Relaxed structures: F-43m NiMnSb(110) on P3121 B2O3(10-11)

3 cells of NiMnSb(110) on 2 of B2O3(10-11), with [1-10] along [1-210]; the film is strained by +4.2% and +2.4% in the plane and −3.6% along its normal. The learned potential PET-MAD placed the film on the substrate, for up to three pairs of terminations. DFT then relaxed up to 6 Å on each side of the interface, with the rest of the substrate held and the rest of the film rigid, and the same atoms of each slab alone.

The strained slab of F-43m NiMnSb(110) alone (18 Mn, 18 Ni and 18 Sb atoms), relaxed in r2SCAN+rVV10:
54
Lattice="4.3238 0 0 0 18.0125 0 0 0 23.04" pbc="T T F"
Sb 3.946 5.183 6.373
Sb 3.946 11.187 6.373
Sb 3.946 17.191 6.373
Ni 1.784 0.584 6.576
Mn 3.946 2.045 6.554
Ni 1.784 6.588 6.576
Mn 3.946 8.05 6.554
Ni 1.784 12.593 6.576
Mn 3.946 14.054 6.554
Sb 1.785 2.205 8.469
Ni 3.947 3.659 8.464
Mn 1.785 5.105 8.46
Sb 1.785 8.209 8.469
Ni 3.947 9.663 8.464
Mn 1.785 11.109 8.46
Sb 1.785 14.213 8.469
Ni 3.947 15.667 8.464
Mn 1.785 17.113 8.46
Ni 1.786 0.649 10.488
Mn 3.948 2.123 10.485
Sb 3.948 5.192 10.495
Ni 1.786 6.653 10.488
Mn 3.948 8.127 10.485
Sb 3.948 11.196 10.495
Ni 1.786 12.657 10.488
Mn 3.948 14.131 10.485
Sb 3.948 17.201 10.495
Sb 1.788 2.15 12.52
Ni 3.95 3.651 12.52
Mn 1.788 5.152 12.52
Sb 1.788 8.154 12.52
Ni 3.95 9.655 12.52
Mn 1.788 11.156 12.52
Sb 1.788 14.158 12.52
Ni 3.95 15.659 12.52
Mn 1.788 17.16 12.52
Ni 1.788 0.649 14.519
Mn 3.95 2.15 14.519
Sb 3.95 5.152 14.519
Ni 1.788 6.653 14.519
Mn 3.95 8.154 14.519
Sb 3.95 11.156 14.519
Ni 1.788 12.657 14.519
Mn 3.95 14.158 14.519
Sb 3.95 17.16 14.519
Sb 1.788 2.15 16.518
Ni 3.95 3.651 16.518
Mn 1.788 5.152 16.518
Sb 1.788 8.154 16.518
Ni 3.95 9.655 16.518
Mn 1.788 11.156 16.518
Sb 1.788 14.158 16.518
Ni 3.95 15.659 16.518
Mn 1.788 17.16 16.518
